Relaxed surfaces of MnTe2O7 (P-3)

Miller indices refer to the conventional cell with roughly a = 4.9 Å, c = 13.7 Å. A slab's termination, or an adsorbate's site, needn't be the most stable one. Unless it was free, the lattice is the bulk crystal's, which may come from another functional.

A (0001) slab (4 Mn, 28 O and 8 Te atoms), relaxed in r2SCAN+rVV10+U:
40
Lattice="5.0009 0 0 -0.0048 8.665 0 0 0 24.8763" pbc="T T F"
Te 2.498 1.446 7.139
Te 4.997 5.778 7.139
O 1.532 0.047 7.9
O 4.194 1.302 7.896
O 1.774 2.983 7.9
O 4.03 4.38 7.9
O 1.691 5.635 7.896
O 4.272 7.315 7.9
Mn 0 0.002 9.003
Mn 2.498 4.334 9.003
O 0.727 1.346 10.1
O 3.296 3.031 10.103
O 0.971 4.294 10.102
O 3.225 5.678 10.1
O 0.793 7.364 10.103
O 3.469 8.626 10.102
Te 4.998 2.889 10.81
Te 2.495 7.222 10.81
O 2.497 1.44 12.289
O 4.995 5.772 12.289
O 4.999 2.886 12.587
O 2.496 7.218 12.587
Te 2.497 1.436 14.066
Te 4.995 5.768 14.066
O 1.524 0.032 14.774
O 4.2 1.294 14.773
O 1.768 2.979 14.776
O 4.022 4.364 14.774
O 1.697 5.626 14.773
O 4.266 7.312 14.776
Mn 2.495 4.324 15.874
Mn 4.993 8.656 15.874
O 0.721 1.342 16.976
O 3.302 3.023 16.98
O 0.963 4.278 16.976
O 3.219 5.675 16.976
O 0.799 7.355 16.98
O 3.461 8.61 16.976
Te 4.997 2.879 17.738
Te 2.494 7.212 17.738

A (0001) slab (4 Mn, 28 O and 8 Te atoms), relaxed in r2SCAN+rVV10+U:
40
Lattice="5.0009 0 0 -0.0048 8.665 0 0 0 27.596" pbc="T T F"
O 2.501 1.435 7.165
O -0.001 5.768 7.165
Te 2.501 1.435 8.928
Te -0.002 5.767 8.928
O 1.536 0.007 9.619
O 4.219 1.313 9.62
O 1.747 2.983 9.621
O 4.034 4.34 9.619
O 1.716 5.645 9.62
O 4.245 7.316 9.621
Mn 2.498 4.323 10.715
Mn -0.005 8.655 10.715
O 0.732 1.339 11.818
O 3.298 3.017 11.822
O 0.964 4.285 11.818
O 3.231 5.671 11.818
O 0.795 7.349 11.822
O 3.462 8.618 11.818
Te -0.001 2.879 12.576
Te 2.497 7.211 12.576
Te 2.492 1.439 15.02
Te 4.99 5.772 15.02
O 1.527 0.032 15.778
O 4.194 1.301 15.774
O 1.759 2.979 15.778
O 4.025 4.365 15.778
O 1.691 5.634 15.774
O 4.257 7.312 15.778
Mn 2.491 4.327 16.881
Mn 4.989 8.66 16.881
O 0.744 1.334 17.975
O 3.273 3.005 17.976
O 0.955 4.311 17.977
O 3.242 5.667 17.975
O 0.77 7.337 17.976
O 3.453 8.643 17.977
Te 4.991 2.883 18.668
Te 2.488 7.215 18.668
O 4.991 2.883 20.431
O 2.488 7.215 20.431

A (01-13) slab (16 Mn, 112 O and 32 Te atoms, net moment 4 μB), relaxed in r2SCAN+rVV10+U with the first 56 atoms held:
160
Lattice="10.007 0 0 2.4977 18.3858 0 0 0 26.3229" pbc="T T F"
Te 2.5 1.641 10.988
Te 7.504 1.641 10.988
O 2.502 17.965 11.014
O 7.505 17.965 11.014
O 1.774 11.523 11.189
O 6.778 11.523 11.189
O 1.527 3.134 11.484
O 6.531 3.134 11.484
O 3.477 15.215 11.773
O 8.481 15.215 11.773
O 3.231 6.825 12.068
O 8.234 6.825 12.068
O 2.503 0.383 12.243
O 7.506 0.383 12.243
Te 2.504 16.707 12.269
Te 7.508 16.707 12.269
O 4.201 12.708 12.377
O 9.204 12.708 12.377
O 4.272 4.11 12.461
O 9.275 4.11 12.461
Mn 5.006 14.41 12.522
Mn 10.009 14.41 12.522
O 5.805 16.106 12.671
O 10.809 16.106 12.671
Te 2.504 12.069 12.817
Te 7.507 12.069 12.817
O 5.974 7.811 13.051
O 10.978 7.811 13.051
O 6.536 13.596 13.272
O 11.539 13.596 13.272
Te 5.003 9.337 13.506
Te 10.006 9.337 13.506
O 1.701 5.3 13.651
O 6.705 5.3 13.651
Mn 2.501 6.997 13.801
Mn 7.504 6.997 13.801
O 3.306 8.698 13.946
O 8.309 8.698 13.946
O 3.235 17.296 13.862
O 8.238 17.296 13.862
O 2.506 2.637 14.08
O 7.509 2.637 14.08
Te 5.002 4.699 14.054
Te 10.006 4.699 14.054
O 4.276 14.581 14.255
O 9.279 14.581 14.255
O 4.029 6.192 14.55
O 9.033 6.192 14.55
O 5.979 18.273 14.839
O 10.983 18.273 14.839
O 5.732 9.883 15.134
O 10.736 9.883 15.134
Te 2.508 1.379 15.335
Te 7.512 1.379 15.335
O 5.005 3.441 15.309
O 10.008 3.441 15.309
O 2.088 6.364 6.48
O 5.025 17.257 7.065
O 0.696 1.499 7.22
O 1.961 7.325 7.208
O 2.879 3.05 7.309
Te 4.792 3.079 7.305
Te 0.582 3.427 7.298
O 4.909 14.36 7.296
Te 3.777 15.953 7.32
O 4.783 1.238 7.447
O 4.893 6.39 7.47
O 6.092 6.579 7.471
Mn 2.756 0.804 7.632
O 10.422 15.149 7.557
O 8.756 2.927 7.692
O 8.626 11.101 7.834
O 3.517 11.236 7.834
O 11.59 17.672 7.957
Te 9.845 16.968 8.066
Mn 9.129 1.205 8.316
Te 4.395 9.647 8.449
Te 9.544 9.653 8.57
O 6.09 12.507 8.643
O 11.17 12.719 8.565
O 6.201 9.831 8.733
O 5.553 3.705 8.917
O 11.352 10.041 8.877
O 0.921 3.939 9.048
O 7.402 0.88 9.24
Te 4.959 13.834 9.207
Te 10.131 14.104 9.238
O 3.956 15.625 9.187
O 8.432 13.533 9.271
O 1.869 0.967 9.43
Mn 7.488 11.435 9.444
Mn 2.444 11.501 9.418
O 9.767 16.146 9.726
O 3.418 13.049 9.786
O 3.454 4.806 10
O 8.513 4.813 9.996
O 3.688 10.213 10.116
O 8.763 10.151 10.203
Te 2.486 6.34 10.448
Te 7.521 6.342 10.421
O 4.18 2.267 10.519
O 9.202 2.275 10.481
Mn 4.967 3.971 10.689
Mn 10.046 4.007 10.724
O 5.832 5.641 10.796
O 5.815 14.329 10.771
O 10.928 14.154 10.901
O 0.808 5.682 10.965
O 1.586 7.243 15.428
O 11.676 15.75 15.472
O 6.711 7.029 15.566
O 6.664 15.787 15.555
Mn 2.457 17.423 15.628
Mn 7.495 17.473 15.632
O 0.773 0.808 15.744
O 5.828 0.788 15.787
Te 4.965 15.095 15.907
Te 9.964 15.1 15.899
O 3.749 11.268 16.096
O 8.807 11.246 16.171
O 9.016 16.648 16.343
O 3.998 16.646 16.352
O 9.055 8.418 16.56
O 2.776 5.336 16.736
Mn 5.029 10.002 16.883
Mn 10.039 9.971 16.896
O 8.14 1.993 16.957
O 2.872 2.116 16.995
O 4.072 7.953 17.025
Te 2.375 7.386 17.095
Te 7.536 7.567 17.128
Mn 10.195 2.356 17.213
O 8.773 5.896 17.185
O 11.669 17.663 17.338
O 6.729 17.864 17.299
O 11.156 11.437 17.395
O 6.302 11.637 17.564
O 1.34 8.786 17.731
O 6.448 8.939 17.674
Te 2.963 11.798 17.717
Te 8.103 11.849 17.831
O 5.278 2.503 18.152
O 0.666 4.063 18.288
Te 2.456 4.584 18.405
Te 4.316 0.896 18.546
O 8.992 10.275 18.478
O 3.876 10.364 18.485
O 1.047 1.005 18.602
Mn 6.992 1.964 18.785
O 2.052 6.441 18.842
O 6.95 15.029 18.762
O 7.248 6.774 18.9
O 7.589 3.863 18.964
Te 8.642 5.354 19.001
O 11.008 14.798 19.018
Te 12.235 18.203 19.064
O 6.043 0.392 19.211
O 7.837 15.739 19.171
O 8.545 1.179 19.538
O 10.392 13.918 19.579

A (0001) slab (8 Mn, 56 O and 16 Te atoms), relaxed in r2SCAN+rVV10+U with the first 44 atoms held:
80
Lattice="5.0009 0 0 -0.0048 8.665 0 0 0 37.8937" pbc="T T F"
O 2.496 1.438 12.289
O 4.995 5.771 12.289
O -0.002 2.887 12.587
O 2.496 7.22 12.587
Te 2.497 1.436 14.065
Te 4.996 5.768 14.065
O 1.526 0.031 14.774
O 4.201 1.296 14.772
O 1.766 2.979 14.775
O 4.024 4.363 14.774
O 1.698 5.629 14.772
O 4.264 7.312 14.775
Mn 2.495 4.324 15.871
Mn 4.993 8.657 15.871
O 0.724 1.341 16.973
O 3.299 3.021 16.977
O 0.963 4.282 16.973
O 3.222 5.674 16.973
O 0.796 7.354 16.977
O 3.461 8.614 16.973
Te 4.997 2.88 17.736
Te 2.494 7.213 17.736
Te 2.495 1.438 20.157
Te 4.993 5.77 20.157
O 1.528 0.036 20.92
O 4.193 1.297 20.917
O 1.767 2.977 20.92
O 4.026 4.369 20.92
O 1.69 5.629 20.917
O 4.265 7.309 20.92
Mn 2.494 4.326 22.023
Mn 4.992 8.659 22.023
O 0.725 1.339 23.118
O 3.291 3.022 23.122
O 0.965 4.287 23.12
O 3.223 5.671 23.118
O 0.788 7.354 23.122
O 3.463 8.62 23.12
Te 4.995 2.882 23.828
Te 2.492 7.215 23.828
O 2.493 1.431 25.306
O 4.991 5.763 25.306
O 4.996 2.88 25.605
O 2.493 7.212 25.605
Te 2.498 1.446 7.139
Te 4.997 5.778 7.139
O 1.532 0.047 7.9
O 4.194 1.302 7.896
O 1.774 2.983 7.9
O 4.03 4.38 7.9
O 1.691 5.635 7.896
O 4.272 7.315 7.9
Mn 0 0.002 9.003
Mn 2.498 4.334 9.003
O 0.727 1.346 10.1
O 3.296 3.031 10.103
O 0.971 4.294 10.102
O 3.225 5.678 10.1
O 0.793 7.364 10.103
O 3.469 8.626 10.102
Te 4.998 2.889 10.81
Te 2.495 7.222 10.81
Te 2.494 1.429 27.083
Te 4.992 5.761 27.083
O 1.521 0.024 27.791
O 4.196 1.287 27.791
O 1.764 2.972 27.794
O 4.019 4.357 27.791
O 1.693 5.619 27.791
O 4.262 7.305 27.794
Mn 2.491 4.316 28.891
Mn 4.99 8.649 28.891
O 0.717 1.335 29.994
O 3.298 3.015 29.998
O 0.959 4.27 29.994
O 3.215 5.668 29.994
O 0.795 7.348 29.998
O 3.457 8.603 29.994
Te 4.994 2.872 30.755
Te 2.491 7.205 30.755
